Relaxed structures from a DFT study of interstitial H at the Si core of the basal 30° Shockley partial in SiC (P63mc)

They can include metastable forms and reference structures, such as a clean host or a free molecule. Learned potentials proposed many of the starting structures, and made any amorphous part.

The defect in the dipole's cell (C448HSi448, net moment 1 μB), relaxed in r2SCAN:
897
Lattice="19.1785 -20.1684 -0.681 18.2296 20.1684 0.7312 0 0 12.3107" pbc="T T T"
Si 11.869 0.264 0.046
Si 20.817 -2.2 0.133
C 15.395 -0.331 0.087
C 17.273 -17.957 0.191
Si 20.836 -17.333 0.195
C 20.888 -15.443 0.249
C 20.897 -5.354 0.244
Si 19.105 -4.729 0.23
C 19.051 -2.834 0.159
C 24.433 -2.797 0.186
Si 15.491 -2.22 0.193
Si 26.214 -2.121 0.21
C 15.554 -15.434 0.284
Si 19.115 -14.809 0.26
C 19.142 -12.914 0.291
C 24.502 -12.927 0.315
Si 15.586 -12.288 0.324
Si 20.926 -12.29 0.292
C 15.593 -10.404 0.325
C 20.933 -10.398 0.303
Si 17.37 -9.772 0.302
Si 22.714 -9.763 0.325
C 17.362 -7.88 0.285
C 22.706 -7.862 0.319
Si 15.582 -7.262 0.299
Si 20.919 -7.244 0.285
C 15.562 -5.376 0.272
Si 13.782 -4.757 0.312
Si 24.474 -4.694 0.281
C 13.742 -2.864 0.276
Si 10.25 -2.32 0.337
C 13.807 -12.904 0.363
C 10.257 -10.394 0.426
C 26.288 -10.404 0.386
Si 12.037 -9.776 0.375
C 12.033 -7.894 0.356
Si 10.253 -7.287 0.417
Si 26.284 -7.213 0.395
C 10.249 -5.415 0.421
C 26.28 -5.303 0.364
Si 28.071 -9.769 0.452
C 28.067 -7.856 0.479
Si 8.479 -4.786 0.495
Si 29.892 -4.697 0.548
C 8.487 -2.908 0.535
C 31.671 -5.349 0.599
C 29.936 -2.797 0.607
Si 8.667 0.247 0.592
C 3.22 -2.846 0.666
Si 4.999 -2.223 0.65
Si 31.751 -2.19 0.692
C 5.074 -0.329 0.749
C 31.881 -0.295 0.836
Si 3.326 0.311 0.777
Si 35.424 0.321 0.837
Si 30.148 0.362 0.91
C 3.426 2.202 0.874
Si 7.051 2.787 0.938
C 8.848 2.114 0.989
C 30.213 2.252 1.023
Si 33.743 2.846 0.96
C 7.091 4.684 0.996
Si 5.304 5.337 0.965
Si 7.112 7.86 1.042
H 27.659 -0.65 1.109
Si 28.482 2.95 1.137
Si 10.698 5.296 1.123
Si 32.02 5.375 1.068
C 10.69 7.211 1.125
C 28.489 4.811 1.161
Si 26.711 5.414 1.237
C 26.709 7.292 1.23
Si 12.473 7.852 1.206
Si 28.488 7.901 1.171
C 12.465 9.753 1.217
Si 24.927 10.397 1.227
C 24.929 12.278 1.222
Si 12.472 12.924 1.25
C 24.99 2.261 1.311
C 12.497 4.683 1.259
C 23.181 4.754 1.319
Si 16.077 5.349 1.327
Si 21.403 5.373 1.341
C 16.052 7.245 1.284
C 21.384 7.264 1.308
Si 17.828 7.876 1.304
Si 23.155 7.894 1.283
C 17.818 9.765 1.292
C 23.15 9.774 1.265
Si 14.248 10.39 1.262
Si 19.597 10.398 1.292
C 14.253 12.291 1.283
C 19.604 12.292 1.299
Si 17.828 12.914 1.308
Si 23.159 12.907 1.269
C 17.853 14.804 1.34
C 23.174 14.79 1.3
Si 16.081 15.438 1.339
Si 21.41 15.43 1.337
Si 25.068 0.369 1.421
C 14.34 2.189 1.422
C 19.705 2.215 1.426
Si 12.524 2.785 1.354
Si 17.917 2.836 1.426
Si 23.218 2.868 1.368
C 17.865 4.726 1.357
C 16.133 17.333 1.401
Si 17.923 17.963 1.417
C 23.343 -0.297 1.524
Si 19.805 0.32 1.533
C 18.005 19.858 1.495
C 18.058 -0.322 1.574
Si 14.452 0.297 1.6
C 19.933 -17.96 1.72
Si 18.169 -17.329 1.739
C 16.393 -2.847 1.732
C 21.73 -2.822 1.695
Si 18.15 -2.211 1.686
Si 23.502 -2.182 1.689
C 12.663 -0.353 1.694
C 18.217 -15.44 1.793
Si 16.448 -14.805 1.823
Si 21.793 -14.816 1.797
C 21.819 -12.917 1.829
Si 18.253 -12.29 1.834
C 18.261 -10.402 1.84
Si 20.039 -9.768 1.839
C 14.695 -7.882 1.847
C 20.031 -7.872 1.826
Si 18.248 -7.253 1.817
C 18.225 -5.365 1.781
C 23.581 -5.336 1.821
Si 16.441 -4.74 1.793
Si 21.782 -4.718 1.777
C 27.196 -2.759 1.839
Si 12.828 -2.235 1.807
C 16.472 -12.913 1.854
Si 12.924 -12.277 1.912
Si 23.607 -12.294 1.851
C 12.928 -10.399 1.906
C 23.61 -10.397 1.87
Si 14.703 -9.772 1.867
Si 25.394 -9.762 1.915
C 25.387 -7.851 1.923
Si 12.913 -7.268 1.883
Si 23.598 -7.232 1.863
C 12.894 -5.381 1.867
Si 11.114 -4.76 1.943
Si 27.186 -4.673 1.917
Si 9.365 -9.777 1.974
C 9.362 -7.901 1.961
Si 7.59 -7.278 2.021
Si 28.966 -7.227 2.037
C 7.598 -5.402 2.045
C 11.067 -2.834 1.951
C 28.976 -5.322 2.055
Si 5.839 -4.752 2.105
Si 7.665 -2.26 2.117
Si 29.045 -2.154 2.147
Si 32.581 -4.722 2.161
C 5.876 -2.858 2.163
C 32.633 -2.824 2.229
Si 2.349 -2.21 2.216
C 7.827 -0.369 2.195
Si 34.433 -2.201 2.267
C 2.421 -0.315 2.293
Si 0.669 0.318 2.316
Si 6.026 0.286 2.277
C 34.524 -0.306 2.365
Si 32.767 0.33 2.403
Si 27.644 0.503 2.389
C 6.126 2.174 2.445
Si 4.345 2.819 2.43
C 29.302 -0.276 2.473
C 32.85 2.22 2.496
C 4.395 4.712 2.488
Si 9.781 2.726 2.62
Si 31.099 2.866 2.565
C 9.792 4.645 2.626
C 31.128 4.752 2.613
Si 8.001 5.309 2.56
C 8.008 7.221 2.586
C 27.615 2.34 2.698
Si 29.37 5.412 2.69
C 29.377 7.291 2.701
Si 9.793 7.849 2.654
C 9.787 9.754 2.681
Si 11.57 10.391 2.747
Si 25.85 2.913 2.821
C 25.829 4.786 2.795
Si 13.395 5.328 2.8
Si 24.055 5.394 2.842
C 13.375 7.23 2.761
C 18.721 7.255 2.849
C 24.044 7.279 2.819
Si 15.154 7.865 2.811
Si 20.494 7.884 2.845
Si 25.819 7.9 2.775
C 15.144 9.759 2.807
C 20.486 9.77 2.829
C 25.816 9.774 2.757
Si 16.925 10.394 2.829
Si 22.262 10.401 2.808
C 11.57 12.299 2.774
C 16.932 12.291 2.842
C 22.268 12.289 2.81
Si 15.153 12.915 2.831
Si 20.496 12.914 2.839
C 11.607 2.134 2.896
C 22.354 2.23 2.927
Si 15.239 2.823 2.949
C 15.191 4.713 2.867
C 20.527 4.736 2.892
Si 18.745 5.36 2.889
C 15.178 14.808 2.863
C 20.517 14.8 2.87
Si 18.75 15.435 2.888
C 18.796 17.329 2.946
C 26.053 -0.261 2.984
Si 22.445 0.335 3.043
C 17.037 2.205 2.974
Si 20.575 2.847 2.951
C 15.403 -0.335 3.131
C 20.699 -0.312 3.091
Si 17.149 0.31 3.088
C 19.05 -2.834 3.239
Si 20.814 -2.2 3.213
C 17.273 -17.957 3.269
Si 20.838 -17.334 3.271
C 20.889 -15.443 3.326
Si 19.115 -14.809 3.337
C 15.563 -5.377 3.346
C 20.896 -5.354 3.323
Si 19.104 -4.729 3.309
C 13.743 -2.868 3.333
C 24.444 -2.793 3.265
Si 15.491 -2.223 3.258
Si 26.233 -2.139 3.289
Si 11.792 0.254 3.295
C 15.555 -15.434 3.362
C 13.808 -12.903 3.441
C 19.142 -12.914 3.368
C 24.5 -12.925 3.392
Si 15.586 -12.288 3.4
Si 20.926 -12.29 3.369
C 15.593 -10.404 3.399
C 20.932 -10.399 3.381
Si 17.37 -9.772 3.379
Si 22.714 -9.764 3.403
C 12.033 -7.894 3.433
C 17.362 -7.88 3.361
C 22.705 -7.864 3.397
Si 15.583 -7.262 3.376
Si 20.918 -7.245 3.363
C 26.278 -5.313 3.446
Si 13.783 -4.759 3.384
Si 24.477 -4.696 3.36
C 10.257 -10.392 3.504
C 26.288 -10.405 3.464
Si 12.037 -9.776 3.451
Si 28.071 -9.77 3.53
Si 10.253 -7.289 3.485
Si 26.283 -7.219 3.475
C 10.248 -5.418 3.491
C 28.067 -7.859 3.557
Si 8.476 -4.792 3.584
Si 29.894 -4.7 3.628
C 8.474 -2.919 3.646
Si 10.229 -2.318 3.597
C 31.673 -5.351 3.677
C 3.221 -2.845 3.737
C 29.939 -2.802 3.695
Si 5 -2.223 3.719
Si 31.751 -2.187 3.777
C 5.084 -0.328 3.792
Si 3.33 0.311 3.834
Si 8.594 0.261 3.841
C 31.874 -0.293 3.938
Si 35.426 0.321 3.916
C 3.429 2.201 3.948
Si 30.126 0.363 4.016
Si 7.037 2.802 4.023
Si 33.743 2.846 4.038
Si 5.3 5.342 4.043
C 8.813 2.137 4.086
C 30.212 2.248 4.11
C 7.083 4.694 4.076
Si 32.021 5.376 4.146
Si 7.111 7.859 4.119
C 10.218 -0.508 4.16
Si 28.476 2.919 4.224
C 28.486 4.795 4.24
Si 10.7 5.296 4.197
C 10.691 7.211 4.201
Si 28.488 7.903 4.248
C 12.503 4.687 4.33
Si 26.713 5.411 4.315
C 26.71 7.291 4.307
Si 12.473 7.852 4.284
C 12.465 9.752 4.295
C 23.15 9.775 4.342
Si 14.249 10.389 4.34
Si 24.927 10.398 4.303
C 24.93 12.28 4.299
Si 12.472 12.922 4.327
Si 23.159 12.907 4.345
C 24.997 2.257 4.385
Si 12.537 2.795 4.425
Si 23.223 2.864 4.443
C 17.864 4.724 4.436
C 23.182 4.752 4.397
Si 16.075 5.348 4.405
Si 21.404 5.372 4.418
C 16.052 7.244 4.361
C 21.384 7.264 4.386
Si 17.828 7.875 4.382
Si 23.154 7.895 4.36
C 17.818 9.764 4.37
Si 19.597 10.398 4.37
C 14.253 12.29 4.36
C 19.604 12.291 4.377
Si 17.828 12.914 4.386
C 17.853 14.804 4.418
C 23.175 14.791 4.373
Si 16.082 15.437 4.417
Si 21.411 15.43 4.412
Si 25.111 0.366 4.493
C 14.357 2.19 4.494
C 19.702 2.215 4.505
Si 17.914 2.834 4.504
C 16.134 17.333 4.478
Si 17.924 17.963 4.495
C 23.362 -0.291 4.583
Si 19.796 0.319 4.612
C 18.006 19.858 4.574
C 18.04 -0.321 4.654
Si 14.536 0.296 4.662
C 19.936 -17.961 4.798
Si 18.17 -17.33 4.816
C 16.383 -2.843 4.811
C 21.732 -2.821 4.771
Si 18.143 -2.21 4.764
Si 23.504 -2.177 4.763
C 12.847 -0.368 4.75
C 18.218 -15.44 4.871
Si 16.448 -14.805 4.901
Si 21.79 -14.812 4.876
C 16.472 -12.912 4.932
C 21.818 -12.915 4.907
Si 18.253 -12.29 4.912
Si 23.606 -12.295 4.93
C 18.26 -10.402 4.918
C 23.61 -10.398 4.949
Si 14.708 -9.778 4.944
Si 20.039 -9.768 4.917
C 14.706 -7.894 4.924
C 20.03 -7.872 4.904
Si 18.246 -7.253 4.895
Si 23.597 -7.233 4.94
C 12.928 -5.42 4.944
C 18.222 -5.364 4.859
C 23.581 -5.337 4.898
Si 16.436 -4.738 4.871
Si 21.783 -4.718 4.854
C 27.198 -2.737 4.904
Si 12.874 -2.262 4.881
Si 12.925 -12.275 4.989
C 12.929 -10.397 4.983
Si 25.394 -9.763 4.995
C 9.365 -7.893 5.04
C 25.387 -7.852 5.003
Si 12.93 -7.288 4.961
Si 11.154 -4.839 5.018
Si 27.188 -4.664 4.988
C 11.167 -3.01 5.02
Si 9.366 -9.773 5.052
Si 7.588 -7.28 5.1
Si 28.965 -7.227 5.114
C 7.59 -5.407 5.125
C 28.974 -5.323 5.132
Si 5.829 -4.758 5.183
Si 32.584 -4.724 5.238
C 5.844 -2.871 5.243
Si 7.602 -2.253 5.199
Si 29.025 -2.149 5.223
C 32.64 -2.829 5.305
Si 2.356 -2.21 5.293
Si 34.436 -2.202 5.344
C 7.615 -0.359 5.295
C 2.44 -0.314 5.37
C 34.534 -0.307 5.442
Si 0.677 0.317 5.393
Si 5.929 0.302 5.369
C 29.167 -0.261 5.514
Si 32.783 0.331 5.474
C 6.102 2.187 5.525
Si 4.334 2.831 5.51
C 32.853 2.222 5.573
Si 31.102 2.868 5.641
C 4.389 4.72 5.566
Si 8.003 5.309 5.637
Si 9.8 2.739 5.687
C 9.797 4.652 5.703
C 31.13 4.754 5.691
C 8.008 7.221 5.664
Si 9.793 7.848 5.731
C 27.592 2.369 5.775
Si 29.373 5.417 5.76
C 13.374 7.228 5.84
C 29.378 7.294 5.775
C 9.788 9.754 5.759
C 25.817 9.777 5.834
Si 11.57 10.391 5.824
C 10.245 -0.517 5.899
Si 25.837 2.926 5.895
C 15.189 4.712 5.948
C 25.822 4.795 5.874
Si 13.393 5.325 5.88
Si 24.052 5.399 5.92
C 18.722 7.254 5.927
C 24.043 7.283 5.897
Si 15.154 7.864 5.889
Si 20.494 7.884 5.923
Si 25.819 7.902 5.852
C 15.144 9.758 5.885
C 20.487 9.77 5.907
Si 16.925 10.393 5.907
Si 22.263 10.401 5.886
C 11.57 12.299 5.851
C 16.932 12.29 5.92
C 22.269 12.291 5.888
Si 15.153 12.914 5.909
Si 20.496 12.914 5.916
C 15.18 14.806 5.941
C 20.519 14.801 5.948
C 25.949 -0.287 6.041
C 11.638 2.153 5.955
C 22.359 2.229 6.003
Si 15.235 2.822 6.03
Si 20.577 2.846 6.027
C 20.528 4.735 5.969
Si 18.746 5.36 5.966
Si 18.751 15.436 5.966
C 18.799 17.33 6.024
Si 22.456 0.334 6.11
Si 27.592 0.551 6.139
C 17.034 2.205 6.056
C 15.394 -0.331 6.242
C 20.706 -0.312 6.163
Si 11.869 0.264 6.202
Si 17.144 0.311 6.185
C 17.273 -17.957 6.347
C 19.051 -2.834 6.314
C 24.431 -2.801 6.342
Si 15.491 -2.22 6.348
Si 20.816 -2.2 6.289
Si 20.837 -17.333 6.351
C 15.555 -15.433 6.44
C 20.888 -15.443 6.405
Si 19.115 -14.809 6.415
C 19.142 -12.914 6.446
Si 20.926 -12.29 6.447
C 17.362 -7.88 6.44
Si 20.918 -7.245 6.441
C 15.562 -5.376 6.427
C 20.896 -5.354 6.399
Si 19.105 -4.729 6.385
Si 24.473 -4.697 6.437
C 13.742 -2.864 6.431
Si 26.209 -2.14 6.356
C 13.807 -12.902 6.518
C 24.502 -12.927 6.47
Si 15.586 -12.288 6.48
C 15.593 -10.404 6.48
C 20.932 -10.399 6.459
C 26.288 -10.405 6.542
Si 12.037 -9.776 6.53
Si 17.37 -9.772 6.458
Si 22.714 -9.763 6.481
C 12.033 -7.894 6.511
C 22.706 -7.862 6.476
Si 15.583 -7.262 6.454
C 26.28 -5.301 6.52
Si 13.782 -4.757 6.467
Si 10.25 -2.32 6.492
C 10.258 -10.393 6.581
Si 28.071 -9.769 6.608
C 28.067 -7.857 6.635
Si 10.253 -7.287 6.572
Si 26.284 -7.213 6.551
C 10.249 -5.415 6.576
Si 8.479 -4.786 6.651
Si 29.895 -4.699 6.701
C 8.487 -2.908 6.691
Si 8.667 0.247 6.747
C 31.673 -5.351 6.754
C 3.22 -2.846 6.821
C 29.941 -2.801 6.76
Si 4.999 -2.223 6.806
Si 31.756 -2.192 6.846
C 5.074 -0.329 6.904
Si 3.326 0.312 6.933
C 31.884 -0.297 6.992
Si 35.426 0.321 6.993
C 3.426 2.202 7.029
Si 30.146 0.345 7.064
C 8.848 2.114 7.145
Si 7.051 2.786 7.094
Si 33.744 2.847 7.116
Si 5.304 5.337 7.12
C 30.205 2.244 7.179
C 7.09 4.684 7.152
Si 32.02 5.377 7.223
Si 7.112 7.859 7.197
Si 28.482 2.97 7.294
C 28.492 4.825 7.316
Si 10.698 5.296 7.278
C 10.69 7.211 7.28
Si 28.489 7.902 7.326
C 12.497 4.683 7.414
Si 26.711 5.419 7.392
C 16.052 7.245 7.439
C 26.709 7.296 7.385
Si 12.473 7.852 7.362
Si 23.154 7.896 7.438
C 12.465 9.753 7.372
C 17.818 9.765 7.447
C 23.15 9.775 7.42
Si 14.249 10.389 7.417
Si 19.597 10.398 7.447
Si 24.927 10.397 7.382
C 14.253 12.29 7.438
C 24.929 12.278 7.378
Si 12.473 12.922 7.405
Si 23.159 12.907 7.424
C 24.998 2.252 7.465
Si 12.524 2.785 7.509
Si 23.222 2.864 7.523
C 17.865 4.726 7.513
C 23.182 4.752 7.475
Si 16.077 5.349 7.482
Si 21.404 5.372 7.496
C 21.384 7.264 7.464
Si 17.828 7.875 7.459
C 19.604 12.291 7.455
Si 17.828 12.914 7.464
C 17.853 14.804 7.495
C 23.174 14.79 7.456
Si 16.082 15.437 7.495
Si 21.41 15.43 7.492
Si 25.072 0.352 7.586
C 14.34 2.189 7.577
C 19.704 2.215 7.581
Si 17.916 2.837 7.581
C 16.134 17.333 7.556
Si 17.924 17.963 7.573
C 18.057 -0.322 7.728
C 23.34 -0.297 7.677
Si 19.803 0.32 7.687
C 18.007 19.858 7.651
Si 18.149 -2.211 7.841
Si 23.5 -2.181 7.845
C 12.663 -0.353 7.849
Si 14.452 0.297 7.755
C 19.933 -17.96 7.876
Si 18.169 -17.329 7.894
C 18.217 -15.439 7.948
C 18.225 -5.365 7.936
Si 16.441 -4.74 7.948
Si 21.782 -4.718 7.932
C 16.393 -2.847 7.887
C 21.729 -2.823 7.851
Si 16.449 -14.805 7.978
Si 21.794 -14.815 7.953
C 16.472 -12.913 8.009
C 21.82 -12.916 7.984
Si 18.253 -12.29 7.99
Si 23.607 -12.294 8.007
C 18.26 -10.402 7.995
C 23.61 -10.397 8.026
Si 14.703 -9.772 8.022
Si 20.039 -9.768 7.995
C 14.695 -7.882 8.002
C 20.03 -7.872 7.981
Si 12.913 -7.267 8.038
Si 18.248 -7.253 7.972
Si 23.598 -7.23 8.019
C 12.894 -5.381 8.022
C 23.581 -5.334 7.978
C 27.207 -2.719 7.977
Si 12.828 -2.235 7.963
Si 12.925 -12.276 8.068
C 12.928 -10.399 8.061
Si 9.365 -9.777 8.129
Si 25.394 -9.76 8.072
C 9.363 -7.901 8.117
C 25.388 -7.848 8.08
Si 11.114 -4.76 8.099
Si 27.191 -4.654 8.064
C 11.067 -2.833 8.106
Si 7.59 -7.278 8.177
Si 28.966 -7.224 8.191
C 7.598 -5.402 8.2
C 28.976 -5.318 8.209
Si 5.839 -4.752 8.26
Si 32.582 -4.723 8.316
C 5.876 -2.858 8.319
Si 7.665 -2.26 8.272
Si 29.054 -2.159 8.301
C 32.634 -2.825 8.384
Si 2.349 -2.21 8.371
Si 34.434 -2.201 8.422
C 7.827 -0.369 8.351
C 2.421 -0.315 8.449
Si 6.026 0.286 8.433
C 34.526 -0.306 8.52
Si 0.669 0.318 8.472
Si 27.635 0.549 8.501
C 29.277 -0.291 8.607
Si 32.769 0.33 8.555
C 6.126 2.174 8.6
C 32.849 2.22 8.649
Si 4.345 2.819 8.585
C 4.395 4.712 8.643
Si 31.097 2.865 8.717
Si 8.001 5.309 8.715
C 8.008 7.221 8.741
Si 9.781 2.726 8.775
C 9.792 4.645 8.781
C 31.128 4.752 8.767
Si 29.372 5.415 8.848
Si 9.793 7.849 8.809
C 9.787 9.755 8.837
C 27.62 2.368 8.857
C 25.828 4.792 8.949
C 13.375 7.23 8.916
C 29.377 7.293 8.858
Si 25.818 7.901 8.931
C 25.816 9.775 8.913
Si 11.57 10.392 8.902
C 11.57 12.3 8.929
Si 25.851 2.92 8.973
C 15.191 4.713 9.022
C 20.526 4.736 9.047
Si 13.395 5.328 8.955
Si 18.745 5.361 9.044
Si 24.054 5.397 8.997
C 18.721 7.255 9.005
C 24.043 7.281 8.974
Si 15.154 7.865 8.966
Si 20.493 7.884 9
C 15.144 9.758 8.962
C 20.486 9.77 8.984
Si 16.926 10.394 8.984
Si 22.262 10.401 8.964
C 16.932 12.29 8.998
C 22.268 12.289 8.966
Si 15.153 12.915 8.987
Si 20.496 12.914 8.994
C 15.179 14.807 9.018
C 20.517 14.8 9.025
Si 18.75 15.435 9.044
C 26.049 -0.244 9.141
C 11.607 2.135 9.051
C 17.037 2.205 9.129
C 22.353 2.23 9.081
Si 15.239 2.823 9.105
Si 20.574 2.848 9.105
C 18.796 17.329 9.102
C 20.693 -0.312 9.244
Si 17.149 0.31 9.243
Si 22.437 0.335 9.194
C 15.403 -0.335 9.286
C 17.273 -17.957 9.424
Si 20.838 -17.334 9.427
C 19.049 -2.835 9.394
C 24.448 -2.785 9.419
Si 15.491 -2.223 9.413
Si 20.813 -2.199 9.368
Si 26.235 -2.113 9.441
C 15.555 -15.434 9.517
C 20.889 -15.443 9.482
Si 19.115 -14.809 9.492
C 19.142 -12.914 9.524
C 24.5 -12.924 9.548
Si 20.926 -12.29 9.525
C 20.933 -10.399 9.536
Si 17.37 -9.772 9.535
C 17.362 -7.88 9.517
Si 15.583 -7.262 9.532
Si 20.918 -7.245 9.519
C 15.563 -5.377 9.502
C 20.895 -5.354 9.478
Si 13.783 -4.759 9.539
Si 19.104 -4.729 9.464
Si 24.479 -4.688 9.514
C 13.742 -2.868 9.488
Si 11.792 0.254 9.45
C 13.808 -12.903 9.596
Si 15.586 -12.288 9.556
C 15.593 -10.404 9.555
C 26.288 -10.404 9.619
Si 12.037 -9.776 9.607
Si 22.714 -9.764 9.558
C 12.033 -7.894 9.589
C 22.705 -7.863 9.553
Si 10.253 -7.289 9.64
Si 26.286 -7.21 9.628
C 10.248 -5.418 9.647
C 26.283 -5.296 9.596
C 10.257 -10.392 9.66
Si 28.071 -9.768 9.685
C 28.067 -7.855 9.712
Si 8.476 -4.792 9.74
C 31.673 -5.351 9.832
Si 29.894 -4.7 9.783
C 8.474 -2.919 9.801
C 29.938 -2.804 9.849
Si 10.229 -2.318 9.753
C 3.221 -2.845 9.893
Si 5 -2.223 9.875
Si 31.751 -2.187 9.929
C 5.084 -0.328 9.947
Si 3.33 0.311 9.99
Si 8.594 0.261 9.996
C 31.87 -0.293 10.084
Si 35.426 0.321 10.071
Si 30.119 0.36 10.148
C 3.429 2.201 10.104
C 8.813 2.137 10.241
Si 7.037 2.802 10.179
Si 33.743 2.847 10.192
C 7.083 4.694 10.231
Si 5.3 5.342 10.199
C 10.218 -0.508 10.315
C 30.212 2.246 10.259
Si 32.021 5.376 10.3
Si 7.112 7.86 10.275
Si 28.478 2.919 10.382
C 28.487 4.796 10.4
Si 10.7 5.296 10.352
C 10.691 7.211 10.356
Si 12.473 7.852 10.439
Si 28.488 7.903 10.405
C 24.991 2.272 10.533
C 12.503 4.687 10.485
Si 26.713 5.411 10.472
C 16.052 7.245 10.517
C 21.383 7.265 10.541
C 26.71 7.291 10.463
Si 17.827 7.875 10.537
Si 23.154 7.895 10.515
C 12.465 9.753 10.45
C 17.818 9.765 10.525
C 23.15 9.775 10.498
Si 14.249 10.389 10.495
Si 19.597 10.398 10.525
Si 24.927 10.398 10.459
C 14.253 12.29 10.516
C 19.604 12.291 10.533
C 24.93 12.28 10.454
Si 12.472 12.923 10.483
Si 17.828 12.914 10.542
Si 23.159 12.907 10.5
C 23.175 14.791 10.529
Si 25.084 0.385 10.634
C 14.357 2.19 10.649
Si 12.537 2.795 10.58
Si 23.219 2.87 10.596
C 17.863 4.724 10.591
C 23.18 4.756 10.551
Si 16.075 5.348 10.561
Si 21.403 5.374 10.573
C 17.853 14.804 10.573
Si 16.082 15.438 10.573
Si 21.411 15.43 10.568
C 16.134 17.333 10.634
C 23.347 -0.288 10.731
C 19.702 2.215 10.66
Si 17.914 2.835 10.659
Si 17.924 17.963 10.651
C 18.005 19.858 10.73
C 18.04 -0.321 10.81
Si 14.537 0.296 10.817
Si 19.795 0.319 10.767
C 21.732 -2.82 10.925
Si 18.142 -2.21 10.92
Si 23.504 -2.172 10.917
C 12.847 -0.368 10.906
C 19.936 -17.961 10.953
Si 18.17 -17.33 10.972
C 18.217 -15.44 11.026
Si 21.79 -14.812 11.031
C 18.222 -5.364 11.014
Si 16.436 -4.738 11.027
Si 21.784 -4.716 11.009
C 16.382 -2.843 10.966
Si 12.874 -2.262 11.036
Si 16.448 -14.805 11.056
C 16.472 -12.912 11.087
C 21.818 -12.914 11.062
Si 12.925 -12.276 11.145
Si 18.253 -12.29 11.067
Si 23.607 -12.294 11.085
C 12.929 -10.398 11.139
C 18.26 -10.402 11.073
C 23.61 -10.397 11.104
Si 14.707 -9.778 11.1
Si 20.039 -9.768 11.072
Si 25.394 -9.76 11.148
C 14.706 -7.895 11.08
C 20.029 -7.872 11.059
Si 12.93 -7.288 11.116
Si 18.246 -7.253 11.05
Si 23.598 -7.23 11.095
C 12.928 -5.42 11.1
C 23.583 -5.334 11.052
Si 27.188 -4.652 11.146
C 27.2 -2.719 11.062
Si 9.366 -9.773 11.207
C 9.365 -7.893 11.195
C 25.388 -7.848 11.155
Si 11.154 -4.839 11.173
C 11.167 -3.01 11.175
Si 7.588 -7.28 11.256
Si 28.965 -7.224 11.27
C 7.59 -5.407 11.28
C 28.973 -5.319 11.288
Si 5.829 -4.758 11.339
Si 32.582 -4.723 11.394
C 5.844 -2.871 11.398
Si 7.602 -2.253 11.354
Si 2.356 -2.21 11.449
Si 29.028 -2.143 11.378
C 32.636 -2.827 11.461
Si 34.434 -2.201 11.499
C 7.615 -0.359 11.451
C 2.439 -0.314 11.525
Si 0.677 0.317 11.549
Si 5.929 0.302 11.524
C 29.186 -0.255 11.646
C 34.53 -0.306 11.596
Si 32.778 0.332 11.625
C 6.102 2.187 11.68
C 32.853 2.221 11.727
Si 4.334 2.831 11.665
C 4.389 4.72 11.721
Si 9.8 2.739 11.842
Si 31.103 2.868 11.792
C 31.13 4.754 11.844
Si 8.003 5.31 11.792
C 8.009 7.221 11.819
C 27.591 2.34 11.933
C 9.797 4.652 11.858
Si 29.372 5.415 11.918
C 29.378 7.292 11.932
Si 9.793 7.848 11.887
C 9.787 9.755 11.914
Si 25.837 2.919 12.049
C 25.824 4.791 12.029
Si 13.393 5.325 12.036
C 13.374 7.228 11.995
Si 15.153 7.865 12.044
Si 25.819 7.901 12.008
C 15.144 9.758 12.04
C 25.817 9.776 11.99
Si 11.569 10.392 11.98
Si 22.263 10.401 12.042
C 11.569 12.3 12.007
C 22.269 12.29 12.043
C 10.245 -0.517 12.055
C 11.638 2.153 12.111
C 15.189 4.712 12.103
C 20.527 4.736 12.124
Si 18.745 5.36 12.121
Si 24.052 5.398 12.075
C 18.721 7.255 12.082
C 24.043 7.282 12.052
Si 20.494 7.884 12.078
C 20.486 9.77 12.062
Si 16.925 10.393 12.062
C 16.932 12.29 12.076
Si 15.153 12.915 12.064
Si 20.496 12.914 12.072
C 15.179 14.807 12.096
C 20.519 14.801 12.103
Si 18.751 15.436 12.121
C 25.908 -0.257 12.17
Si 27.587 0.493 12.236
C 17.034 2.205 12.212
C 22.358 2.231 12.158
Si 15.235 2.822 12.185
Si 20.576 2.847 12.182
C 18.799 17.33 12.179
C 20.705 -0.311 12.32
Si 17.144 0.311 12.341
Si 22.454 0.336 12.265
